Relaxed structures from a DFT study of the bcc W(110) / 7 O atoms per nm² / fcc Cu(111) junction

They can include metastable forms and reference structures, such as a clean host or a free molecule. Learned potentials proposed many of the starting structures, and made any amorphous part.

The stack (Cu86O7W70), relaxed in r2SCAN under constraints:
163
Lattice="8.8611 0 0 -2.2153 11.2348 0 0 0 34" pbc="T T F"
W 2.215 0 6.5
W 6.646 0 6.5
W 0 1.605 6.5
W 4.431 1.605 6.5
W 2.215 3.21 6.5
W 6.646 3.21 6.5
W 0 4.815 6.5
W 4.431 4.815 6.5
W 2.215 6.42 6.5
W 6.646 6.42 6.5
W 0 8.025 6.5
W 4.431 8.025 6.5
W 2.215 9.63 6.5
W 6.646 9.63 6.5
W 0 0 8.741
W 4.431 0 8.741
W 2.215 1.605 8.741
W 6.646 1.605 8.741
W 0 3.21 8.741
W 4.431 3.21 8.741
W 2.215 4.815 8.741
W 6.646 4.815 8.741
W 0 6.42 8.741
W 4.431 6.42 8.741
W 2.215 8.025 8.741
W 6.646 8.025 8.741
W 0 9.63 8.741
W 4.431 9.63 8.741
W 2.216 0.002 10.994
W 6.643 0 10.995
W -0.004 1.592 10.991
W 4.433 1.594 10.993
W 2.21 3.196 10.983
W 6.646 3.196 10.985
W -0.003 4.808 10.97
W 4.425 4.804 10.972
W 2.216 6.422 10.974
W 6.637 6.42 10.976
W -0.003 8.038 10.976
W 4.43 8.033 10.981
W 2.214 9.639 10.991
W 6.643 9.64 10.992
W 2.19 1.584 13.245
W -0.027 3.191 13.234
W 4.421 3.182 13.214
W 2.197 4.794 13.197
W 6.628 4.789 13.193
W -0.02 6.443 13.182
W 4.412 6.419 13.213
W 2.204 8.052 13.209
W 6.629 8.051 13.211
W 4.407 0 13.264
W 8.831 0.009 13.262
W 6.621 1.595 13.271
W 4.412 9.646 13.257
W -0.022 9.654 13.25
W 2.225 3.208 15.432
W 4.36 4.816 15.399
W -0.087 4.862 15.355
W 2.117 6.425 15.369
W 6.552 6.375 15.375
W -0.068 8.007 15.4
W 4.368 7.998 15.417
W -0.068 1.644 15.536
W 4.372 1.588 15.499
W 6.484 3.234 15.516
W 6.575 9.613 15.542
W -0.069 11.219 15.505
W 4.392 11.21 15.516
W 2.145 9.584 15.553
O 0.591 3.394 16.594
O 2.761 4.893 16.637
O 7.21 7.859 16.631
O 7.268 4.875 16.659
O 0.577 6.43 16.659
O 5.008 6.391 16.67
O 2.826 7.86 16.67
Cu 0.275 0.055 17.667
Cu 4.728 0.069 17.675
Cu 2.554 1.378 17.718
Cu 6.905 1.43 17.694
Cu 4.768 2.737 17.828
Cu 0.311 9.981 17.781
Cu 4.744 9.998 17.818
Cu 6.922 8.859 18.242
Cu 0.273 2.492 18.265
Cu 2.574 3.841 18.275
Cu 6.95 3.884 18.277
Cu 4.814 5.249 18.263
Cu 0.353 7.49 18.279
Cu 2.499 8.866 18.267
Cu 1.698 0.117 19.854
Cu 6.131 0.077 19.877
Cu 3.946 1.38 19.894
Cu 8.326 1.305 20.089
Cu 6.169 2.562 20.07
Cu 6.148 7.559 20.145
Cu -0.451 8.844 20.139
Cu 3.998 8.845 20.132
Cu 1.702 10.143 20.062
Cu 6.138 10.096 20.071
Cu 1.776 2.59 20.16
Cu -0.44 3.846 20.201
Cu 4.015 3.876 20.16
Cu 1.719 5.131 20.159
Cu 6.19 5.106 20.233
Cu -0.503 6.319 20.189
Cu 3.923 6.381 20.188
Cu 1.754 7.602 20.224
Cu 3.155 0.132 22.079
Cu 7.581 0.099 22.131
Cu 0.956 1.343 22.144
Cu 5.382 1.334 22.085
Cu -1.247 10.122 22.136
Cu 3.172 10.11 22.147
Cu 3.211 2.589 22.173
Cu 7.609 2.581 22.189
Cu 0.991 3.837 22.21
Cu 5.414 3.819 22.215
Cu 3.191 5.094 22.206
Cu 7.63 5.09 22.226
Cu 0.976 6.354 22.215
Cu 5.405 6.352 22.216
Cu -1.243 7.614 22.201
Cu 3.195 7.619 22.214
Cu 0.968 8.885 22.208
Cu 5.411 8.859 22.189
Cu 0.208 0.116 24.236
Cu 4.638 0.116 24.236
Cu 2.423 1.364 24.236
Cu 6.854 1.364 24.236
Cu 0.208 2.612 24.236
Cu 4.638 2.612 24.236
Cu 2.423 3.861 24.236
Cu 6.854 3.861 24.236
Cu 0.208 5.109 24.236
Cu 4.638 5.109 24.236
Cu 2.423 6.357 24.236
Cu 6.854 6.357 24.236
Cu 0.208 7.606 24.236
Cu 4.638 7.606 24.236
Cu 2.423 8.854 24.236
Cu 6.854 8.854 24.236
Cu 0.208 10.102 24.236
Cu 4.638 10.102 24.236
Cu 1.656 0.116 26.302
Cu 6.087 0.116 26.302
Cu 3.872 1.364 26.302
Cu 8.302 1.364 26.302
Cu 1.656 2.612 26.302
Cu 6.087 2.612 26.302
Cu -0.559 3.861 26.302
Cu 3.872 3.861 26.302
Cu 1.656 5.109 26.302
Cu 6.087 5.109 26.302
Cu -0.559 6.357 26.302
Cu 3.872 6.357 26.302
Cu 1.656 7.606 26.302
Cu 6.087 7.606 26.302
Cu -0.559 8.854 26.302
Cu 3.872 8.854 26.302
Cu 1.656 10.102 26.302
Cu 6.087 10.102 26.302

The stack (Cu86O7W70), relaxed in r2SCAN under constraints:
163
Lattice="8.8611 0 0 -2.2153 11.2348 0 0 0 34" pbc="T T F"
W 2.215 0 6.5
W 6.646 0 6.5
W 0 1.605 6.5
W 4.431 1.605 6.5
W 2.215 3.21 6.5
W 6.646 3.21 6.5
W 0 4.815 6.5
W 4.431 4.815 6.5
W 2.215 6.42 6.5
W 6.646 6.42 6.5
W 0 8.025 6.5
W 4.431 8.025 6.5
W 2.215 9.63 6.5
W 6.646 9.63 6.5
W 0 0 8.741
W 4.431 0 8.741
W 2.215 1.605 8.741
W 6.646 1.605 8.741
W 0 3.21 8.741
W 4.431 3.21 8.741
W 2.215 4.815 8.741
W 6.646 4.815 8.741
W 0 6.42 8.741
W 4.431 6.42 8.741
W 2.215 8.025 8.741
W 6.646 8.025 8.741
W 0 9.63 8.741
W 4.431 9.63 8.741
W 2.215 0.004 10.994
W 6.643 0.002 10.994
W -0.004 1.593 10.992
W 4.433 1.596 10.995
W 2.21 3.197 10.984
W 6.646 3.197 10.985
W -0.003 4.807 10.97
W 4.425 4.804 10.973
W 2.216 6.422 10.974
W 6.637 6.421 10.976
W -0.003 8.037 10.976
W 4.429 8.034 10.98
W 2.213 9.64 10.99
W 6.643 9.641 10.992
W -0.027 3.19 13.238
W 4.421 3.184 13.218
W 2.196 4.79 13.199
W 6.628 4.788 13.195
W -0.02 6.44 13.182
W 4.412 6.413 13.213
W 2.204 8.049 13.206
W 6.629 8.05 13.208
W -0.022 9.654 13.248
W 4.406 0.002 13.262
W 8.832 0.01 13.262
W 2.191 1.586 13.25
W 6.62 1.596 13.271
W 4.412 9.649 13.251
W 2.225 3.22 15.44
W 4.363 4.826 15.413
W -0.093 4.858 15.364
W 2.116 6.409 15.367
W 6.552 6.379 15.373
W -0.063 8.005 15.39
W 4.365 8.01 15.4
W -0.066 1.65 15.541
W 4.372 1.602 15.509
W 6.483 3.234 15.515
W 2.143 9.594 15.544
W 6.579 9.617 15.541
W -0.068 11.224 15.504
W 4.39 11.222 15.507
O 0.593 3.399 16.609
O 2.802 7.856 16.644
O 7.224 7.864 16.622
O 2.785 4.889 16.661
O 7.253 4.88 16.667
O 0.578 6.429 16.657
O 5.007 6.398 16.665
Cu 0.278 0.049 17.669
Cu 4.724 0.052 17.67
Cu 2.551 1.377 17.72
Cu 6.899 1.415 17.7
Cu 0.312 9.972 17.785
Cu 4.746 9.979 17.796
Cu 4.761 2.709 17.852
Cu 0.26 2.482 18.266
Cu 2.576 3.841 18.276
Cu 6.916 3.875 18.256
Cu 0.353 7.477 18.284
Cu 4.782 7.48 18.28
Cu 2.503 8.85 18.272
Cu 6.935 8.843 18.263
Cu 1.695 0.092 19.855
Cu 6.129 0.057 19.881
Cu 3.938 1.353 19.898
Cu 8.319 1.286 20.09
Cu 6.153 2.555 20.061
Cu 1.707 10.122 20.072
Cu 6.142 10.085 20.087
Cu 1.765 2.568 20.154
Cu -0.478 3.827 20.194
Cu 3.999 3.824 20.161
Cu 1.703 5.088 20.168
Cu 6.138 5.095 20.179
Cu -0.507 6.29 20.189
Cu 3.92 6.287 20.187
Cu 1.76 7.559 20.224
Cu 6.194 7.551 20.22
Cu -0.427 8.823 20.152
Cu 3.998 8.806 20.16
Cu 3.15 0.103 22.084
Cu 7.574 0.074 22.134
Cu 0.952 1.314 22.144
Cu 5.377 1.31 22.089
Cu -1.247 10.09 22.142
Cu 3.176 10.079 22.149
Cu 3.196 2.553 22.185
Cu 7.599 2.551 22.192
Cu 0.968 3.806 22.212
Cu 5.405 3.799 22.201
Cu 3.182 5.057 22.206
Cu 7.611 5.066 22.217
Cu 0.971 6.322 22.219
Cu 5.398 6.32 22.22
Cu -1.232 7.588 22.221
Cu 3.194 7.58 22.224
Cu 5.41 8.84 22.217
Cu 0.979 8.854 22.213
Cu 0.203 0.086 24.241
Cu 4.633 0.086 24.241
Cu 2.418 1.335 24.241
Cu 6.849 1.335 24.241
Cu 0.203 2.583 24.241
Cu 4.633 2.583 24.241
Cu 2.418 3.831 24.241
Cu 6.849 3.831 24.241
Cu 0.203 5.08 24.241
Cu 4.633 5.08 24.241
Cu 2.418 6.328 24.241
Cu 6.849 6.328 24.241
Cu 0.203 7.576 24.241
Cu 4.633 7.576 24.241
Cu 2.418 8.825 24.241
Cu 6.849 8.825 24.241
Cu 0.203 10.073 24.241
Cu 4.633 10.073 24.241
Cu 1.651 0.086 26.306
Cu 6.082 0.086 26.306
Cu 3.867 1.335 26.306
Cu 8.297 1.335 26.306
Cu 1.651 2.583 26.306
Cu 6.082 2.583 26.306
Cu -0.564 3.831 26.306
Cu 3.867 3.831 26.306
Cu 1.651 5.08 26.306
Cu 6.082 5.08 26.306
Cu -0.564 6.328 26.306
Cu 3.867 6.328 26.306
Cu 1.651 7.576 26.306
Cu 6.082 7.576 26.306
Cu -0.564 8.825 26.306
Cu 3.867 8.825 26.306
Cu 1.651 10.073 26.306
Cu 6.082 10.073 26.306

The stack (Cu85O7W70), relaxed in r2SCAN under constraints:
162
Lattice="8.8611 0 0 -2.2153 11.2348 0 0 0 34" pbc="T T F"
W 2.215 0 6.5
W 6.646 0 6.5
W 0 1.605 6.5
W 4.431 1.605 6.5
W 2.215 3.21 6.5
W 6.646 3.21 6.5
W 0 4.815 6.5
W 4.431 4.815 6.5
W 2.215 6.42 6.5
W 6.646 6.42 6.5
W 0 8.025 6.5
W 4.431 8.025 6.5
W 2.215 9.63 6.5
W 6.646 9.63 6.5
W 0 0 8.741
W 4.431 0 8.741
W 2.215 1.605 8.741
W 6.646 1.605 8.741
W 0 3.21 8.741
W 4.431 3.21 8.741
W 2.215 4.815 8.741
W 6.646 4.815 8.741
W 0 6.42 8.741
W 4.431 6.42 8.741
W 2.215 8.025 8.741
W 6.646 8.025 8.741
W 0 9.63 8.741
W 4.431 9.63 8.741
W 2.214 0.005 10.995
W 6.642 0 10.995
W -0.005 1.593 10.992
W 4.432 1.594 10.993
W 2.209 3.197 10.984
W 6.647 3.196 10.984
W -0.002 4.807 10.97
W 4.425 4.804 10.971
W 2.215 6.421 10.975
W 6.638 6.42 10.975
W -0.003 8.036 10.977
W 4.428 8.034 10.979
W 2.212 9.638 10.991
W 6.643 9.641 10.991
W -0.024 3.189 13.24
W 4.419 3.18 13.212
W 2.198 4.79 13.204
W 6.631 4.79 13.19
W -0.018 6.437 13.187
W 4.412 6.422 13.207
W 2.202 8.048 13.212
W 6.629 8.05 13.207
W 4.403 0 13.258
W 8.83 0.01 13.26
W 2.186 1.588 13.25
W 6.621 1.595 13.268
W 4.409 9.646 13.252
W -0.023 9.653 13.25
W 4.366 4.819 15.388
W -0.081 4.851 15.373
W 2.128 6.4 15.383
W 6.555 6.374 15.368
W -0.065 8.003 15.392
W 4.366 8 15.414
W 4.364 1.593 15.49
W -0.062 1.664 15.543
W 2.237 3.235 15.466
W 6.485 3.238 15.506
W 2.14 9.583 15.547
W 6.572 9.611 15.533
W -0.075 11.23 15.5
W 4.385 11.213 15.501
O 0.619 3.409 16.634
O 7.217 7.849 16.629
O 2.819 4.893 16.666
O 7.259 4.885 16.658
O 0.577 6.419 16.656
O 5.009 6.413 16.653
O 2.82 7.857 16.665
Cu 0.148 0.053 17.642
Cu 4.588 0.067 17.649
Cu 2.411 1.392 17.715
Cu 6.746 1.438 17.658
Cu 4.57 2.735 17.816
Cu 0.178 9.967 17.76
Cu 4.608 9.997 17.796
Cu 0.067 2.496 18.217
Cu 6.738 3.899 18.222
Cu 4.517 5.213 18.179
Cu 0.214 7.474 18.248
Cu 2.35 8.856 18.233
Cu 6.764 8.853 18.205
Cu 1.535 0.112 19.819
Cu 5.964 0.065 19.841
Cu 3.769 1.359 19.861
Cu 8.147 1.302 20.034
Cu 5.967 2.56 20.011
Cu 3.757 3.846 20.018
Cu 1.542 5.092 20.033
Cu 1.536 10.12 20.024
Cu 5.974 10.09 20.026
Cu 1.606 2.589 20.051
Cu -0.639 3.833 20.143
Cu 5.952 5.101 20.147
Cu -0.695 6.292 20.125
Cu 3.743 6.366 20.135
Cu 5.977 7.554 20.099
Cu -0.613 8.826 20.094
Cu 3.836 8.831 20.094
Cu 1.59 7.573 20.179
Cu 2.98 0.11 22.036
Cu 5.202 1.317 22.033
Cu 7.407 0.087 22.075
Cu 0.776 1.331 22.078
Cu 3.022 2.573 22.088
Cu 7.415 2.567 22.126
Cu 0.807 3.82 22.123
Cu 5.211 3.805 22.135
Cu 3 5.071 22.116
Cu 0.792 6.322 22.142
Cu -1.42 7.594 22.141
Cu 5.237 8.845 22.135
Cu -1.42 10.108 22.08
Cu 2.998 10.094 22.094
Cu 7.425 5.072 22.153
Cu 5.221 6.338 22.159
Cu 3.018 7.601 22.161
Cu 0.793 8.86 22.153
Cu 0.022 0.098 24.171
Cu 4.453 0.098 24.171
Cu 2.237 1.347 24.171
Cu 6.668 1.347 24.171
Cu 0.022 2.595 24.171
Cu 4.453 2.595 24.171
Cu 2.237 3.843 24.171
Cu 6.668 3.843 24.171
Cu 0.022 5.092 24.171
Cu 4.453 5.092 24.171
Cu 2.237 6.34 24.171
Cu 6.668 6.34 24.171
Cu 0.022 7.588 24.171
Cu 4.453 7.588 24.171
Cu 2.237 8.837 24.171
Cu 6.668 8.837 24.171
Cu 0.022 10.085 24.171
Cu 4.453 10.085 24.171
Cu 1.471 0.098 26.237
Cu 5.901 0.098 26.237
Cu 3.686 1.347 26.237
Cu 8.116 1.347 26.237
Cu 1.471 2.595 26.237
Cu 5.901 2.595 26.237
Cu -0.745 3.843 26.237
Cu 3.686 3.843 26.237
Cu 1.471 5.092 26.237
Cu 5.901 5.092 26.237
Cu -0.745 6.34 26.237
Cu 3.686 6.34 26.237
Cu 1.471 7.588 26.237
Cu 5.901 7.588 26.237
Cu -0.745 8.837 26.237
Cu 3.686 8.837 26.237
Cu 1.471 10.085 26.237
Cu 5.901 10.085 26.237

The stack (Cu87O7W70), relaxed in r2SCAN under constraints:
164
Lattice="8.8611 0 0 -2.2153 11.2348 0 0 0 34" pbc="T T F"
W 2.215 0 6.5
W 6.646 0 6.5
W 0 1.605 6.5
W 4.431 1.605 6.5
W 2.215 3.21 6.5
W 6.646 3.21 6.5
W 0 4.815 6.5
W 4.431 4.815 6.5
W 2.215 6.42 6.5
W 6.646 6.42 6.5
W 0 8.025 6.5
W 4.431 8.025 6.5
W 2.215 9.63 6.5
W 6.646 9.63 6.5
W 0 0 8.741
W 4.431 0 8.741
W 2.215 1.605 8.741
W 6.646 1.605 8.741
W 0 3.21 8.741
W 4.431 3.21 8.741
W 2.215 4.815 8.741
W 6.646 4.815 8.741
W 0 6.42 8.741
W 4.431 6.42 8.741
W 2.215 8.025 8.741
W 6.646 8.025 8.741
W 0 9.63 8.741
W 4.431 9.63 8.741
W 2.215 0.003 10.993
W 6.642 0.002 10.993
W -0.005 1.593 10.991
W 4.432 1.595 10.993
W 2.21 3.197 10.983
W 6.646 3.197 10.985
W -0.004 4.808 10.969
W 4.425 4.805 10.972
W 2.215 6.422 10.974
W 6.637 6.421 10.976
W -0.003 8.038 10.975
W 4.429 8.034 10.98
W 2.214 9.64 10.99
W 6.642 9.641 10.992
W 2.188 1.585 13.245
W -0.029 3.191 13.237
W 4.42 3.183 13.216
W 2.195 4.792 13.196
W 6.627 4.79 13.196
W -0.02 6.441 13.184
W 4.41 6.416 13.21
W 6.629 8.049 13.211
W 2.202 8.05 13.205
W -0.024 9.654 13.247
W 4.403 0.002 13.261
W 8.83 0.01 13.263
W 6.618 1.597 13.272
W 4.41 9.649 13.254
W 2.22 3.211 15.432
W 4.354 4.816 15.397
W -0.092 4.859 15.361
W 2.116 6.416 15.369
W 6.551 6.376 15.377
W -0.067 8.008 15.394
W 4.361 8.014 15.398
W -0.072 1.647 15.537
W 4.365 1.588 15.498
W 6.477 3.236 15.524
W 2.138 9.594 15.545
W 6.573 9.616 15.545
W -0.073 11.218 15.503
W 4.387 11.229 15.506
O 0.591 3.393 16.6
O 2.766 4.886 16.65
O 7.222 7.864 16.626
O 7.263 4.875 16.667
O 0.575 6.435 16.658
O 5.013 6.391 16.702
O 2.806 7.864 16.653
Cu 0.299 0.056 17.668
Cu 4.735 0.065 17.676
Cu 2.559 1.362 17.724
Cu 6.929 1.407 17.712
Cu 0.324 9.974 17.792
Cu 4.759 10.024 17.809
Cu 4.778 2.673 17.853
Cu 0.287 2.49 18.279
Cu 2.573 3.808 18.293
Cu 6.966 3.856 18.285
Cu 4.791 5.097 18.292
Cu 0.364 7.475 18.299
Cu 4.767 7.612 18.307
Cu 2.508 8.871 18.287
Cu 6.955 8.861 18.269
Cu 1.696 0.093 19.87
Cu 6.13 0.079 19.898
Cu 3.938 1.355 19.921
Cu 8.326 1.294 20.102
Cu 6.166 2.559 20.095
Cu 1.707 10.131 20.097
Cu 6.143 10.089 20.101
Cu 1.771 2.562 20.192
Cu -0.44 3.827 20.23
Cu 3.998 3.829 20.215
Cu 1.726 5.098 20.193
Cu -0.477 6.3 20.224
Cu 3.94 6.334 20.228
Cu 6.207 7.56 20.239
Cu -0.422 8.827 20.173
Cu 3.984 8.851 20.212
Cu 6.199 5.092 20.256
Cu 1.768 7.576 20.251
Cu 3.152 0.113 22.115
Cu 5.381 1.323 22.118
Cu 7.581 0.082 22.157
Cu 0.954 1.321 22.179
Cu 3.207 2.565 22.22
Cu 7.61 2.561 22.222
Cu 0.991 3.816 22.249
Cu 3.197 5.075 22.247
Cu 5.42 8.847 22.247
Cu 0.984 8.865 22.246
Cu -1.242 10.098 22.168
Cu 3.176 10.098 22.192
Cu 5.418 3.806 22.251
Cu 7.635 5.074 22.26
Cu 0.99 6.333 22.253
Cu 5.414 6.332 22.265
Cu -1.223 7.595 22.25
Cu 3.204 7.594 22.26
Cu 0.213 0.097 24.279
Cu 4.644 0.097 24.279
Cu 2.428 1.346 24.279
Cu 6.859 1.346 24.279
Cu 0.213 2.594 24.279
Cu 4.644 2.594 24.279
Cu 2.428 3.842 24.279
Cu 6.859 3.842 24.279
Cu 0.213 5.091 24.279
Cu 4.644 5.091 24.279
Cu 2.428 6.339 24.279
Cu 6.859 6.339 24.279
Cu 0.213 7.587 24.279
Cu 4.644 7.587 24.279
Cu 2.428 8.835 24.279
Cu 6.859 8.835 24.279
Cu 0.213 10.084 24.279
Cu 4.644 10.084 24.279
Cu 1.662 0.097 26.344
Cu 6.092 0.097 26.344
Cu 3.877 1.346 26.344
Cu 8.307 1.346 26.344
Cu 1.662 2.594 26.344
Cu 6.092 2.594 26.344
Cu -0.554 3.842 26.344
Cu 3.877 3.842 26.344
Cu 1.662 5.091 26.344
Cu 6.092 5.091 26.344
Cu -0.554 6.339 26.344
Cu 3.877 6.339 26.344
Cu 1.662 7.587 26.344
Cu 6.092 7.587 26.344
Cu -0.554 8.835 26.344
Cu 3.877 8.835 26.344
Cu 1.662 10.084 26.344
Cu 6.092 10.084 26.344

The stack (Cu86O7W70), relaxed in r2SCAN under constraints:
163
Lattice="8.8611 0 0 -2.2153 11.2348 0 0 0 34" pbc="T T F"
W 2.215 0 6.5
W 6.646 0 6.5
W 0 1.605 6.5
W 4.431 1.605 6.5
W 2.215 3.21 6.5
W 6.646 3.21 6.5
W 0 4.815 6.5
W 4.431 4.815 6.5
W 2.215 6.42 6.5
W 6.646 6.42 6.5
W 0 8.025 6.5
W 4.431 8.025 6.5
W 2.215 9.63 6.5
W 6.646 9.63 6.5
W 0 0 8.741
W 4.431 0 8.741
W 2.215 1.605 8.741
W 6.646 1.605 8.741
W 0 3.21 8.741
W 4.431 3.21 8.741
W 2.215 4.815 8.741
W 6.646 4.815 8.741
W 0 6.42 8.741
W 4.431 6.42 8.741
W 2.215 8.025 8.741
W 6.646 8.025 8.741
W 0 9.63 8.741
W 4.431 9.63 8.741
W -0.001 1.594 10.98
W 4.431 1.592 10.975
W 2.209 3.208 10.975
W 6.647 3.206 10.975
W -0.002 4.824 10.973
W 4.428 4.821 10.97
W 2.217 6.432 10.984
W 6.642 6.431 10.983
W 0.003 8.034 10.993
W 4.429 8.036 10.992
W 2.214 9.627 10.995
W 6.648 9.626 10.994
W -0.001 11.224 10.99
W 4.432 11.221 10.991
W 2.202 1.578 13.211
W 6.637 1.576 13.209
W -0.016 3.209 13.213
W 4.412 3.187 13.182
W 2.201 4.84 13.196
W 6.631 4.835 13.196
W -0.009 6.447 13.213
W 4.406 6.439 13.235
W 6.623 8.047 13.246
W 2.194 8.032 13.271
W -0.025 9.627 13.261
W 4.404 9.624 13.265
W 2.197 11.208 13.251
W 6.626 11.218 13.255
W -0.057 1.618 15.418
W 4.363 1.625 15.397
W 6.549 3.197 15.366
W 2.123 3.251 15.38
W -0.07 4.809 15.398
W 4.345 4.762 15.356
W 6.656 6.419 15.431
W 2.141 0.037 15.545
W 6.576 0.021 15.55
W 2.052 6.389 15.516
W -0.062 8.035 15.499
W 4.366 7.985 15.537
W 2.176 9.642 15.508
W 6.578 9.648 15.512
O 2.79 1.775 16.644
O 7.193 4.731 16.636
O 5.022 6.233 16.592
O 7.259 1.758 16.66
O 0.576 3.236 16.669
O 5.012 3.195 16.66
O 2.837 4.75 16.661
Cu 2.468 8.207 17.7
Cu 6.978 8.234 17.715
Cu 0.286 9.554 17.673
Cu 4.702 9.571 17.668
Cu 0.329 6.888 17.829
Cu -1.91 10.867 17.81
Cu 2.519 10.873 17.792
Cu 2.483 0.755 18.244
Cu 6.921 0.769 18.264
Cu 4.769 2.137 18.279
Cu 0.376 4.377 18.264
Cu 2.509 5.746 18.277
Cu 6.993 5.777 18.274
Cu 4.692 7.129 18.263
Cu -0.494 8.251 19.896
Cu 6.118 9.515 19.854
Cu 1.69 9.55 19.88
Cu 3.963 0.803 20.146
Cu 8.424 0.766 20.128
Cu 1.706 2.058 20.146
Cu 1.726 7.063 20.072
Cu 3.885 8.321 20.084
Cu -0.521 10.733 20.058
Cu 3.911 10.757 20.081
Cu 6.175 2.041 20.22
Cu -0.515 3.242 20.187
Cu 3.916 3.316 20.19
Cu 1.748 4.518 20.233
Cu 6.141 4.505 20.163
Cu -0.426 5.752 20.158
Cu 3.979 5.785 20.203
Cu 6.199 7.042 20.154
Cu 0.94 8.299 22.087
Cu 5.378 8.294 22.14
Cu -1.285 9.505 22.082
Cu 3.139 9.532 22.129
Cu 5.387 10.747 22.142
Cu 0.95 10.758 22.144
Cu 0.971 0.76 22.184
Cu 5.388 0.764 22.211
Cu 3.173 2.026 22.203
Cu 7.619 2.009 22.212
Cu 0.963 3.277 22.216
Cu 5.397 3.284 22.216
Cu 3.188 4.546 22.227
Cu 7.613 4.537 22.206
Cu 0.972 5.812 22.215
Cu 5.411 5.8 22.212
Cu -1.23 7.045 22.173
Cu 3.167 7.054 22.19
Cu 2.413 0.795 24.237
Cu 6.844 0.795 24.237
Cu 0.198 2.043 24.237
Cu 4.628 2.043 24.237
Cu 2.413 3.291 24.237
Cu 6.844 3.291 24.237
Cu 0.198 4.54 24.237
Cu 4.628 4.54 24.237
Cu 2.413 5.788 24.237
Cu 6.844 5.788 24.237
Cu 0.198 7.036 24.237
Cu 4.628 7.036 24.237
Cu 2.413 8.285 24.237
Cu 6.844 8.285 24.237
Cu 0.198 9.533 24.237
Cu 4.628 9.533 24.237
Cu -2.018 10.781 24.237
Cu 2.413 10.781 24.237
Cu 3.862 0.795 26.302
Cu 8.292 0.795 26.302
Cu 1.646 2.043 26.302
Cu 6.077 2.043 26.302
Cu -0.569 3.291 26.302
Cu 3.862 3.291 26.302
Cu 1.646 4.54 26.302
Cu 6.077 4.54 26.302
Cu -0.569 5.788 26.302
Cu 3.862 5.788 26.302
Cu 1.646 7.036 26.302
Cu 6.077 7.036 26.302
Cu -0.569 8.285 26.302
Cu 3.862 8.285 26.302
Cu 1.646 9.533 26.302
Cu 6.077 9.533 26.302
Cu -0.569 10.781 26.302
Cu 3.862 10.781 26.302
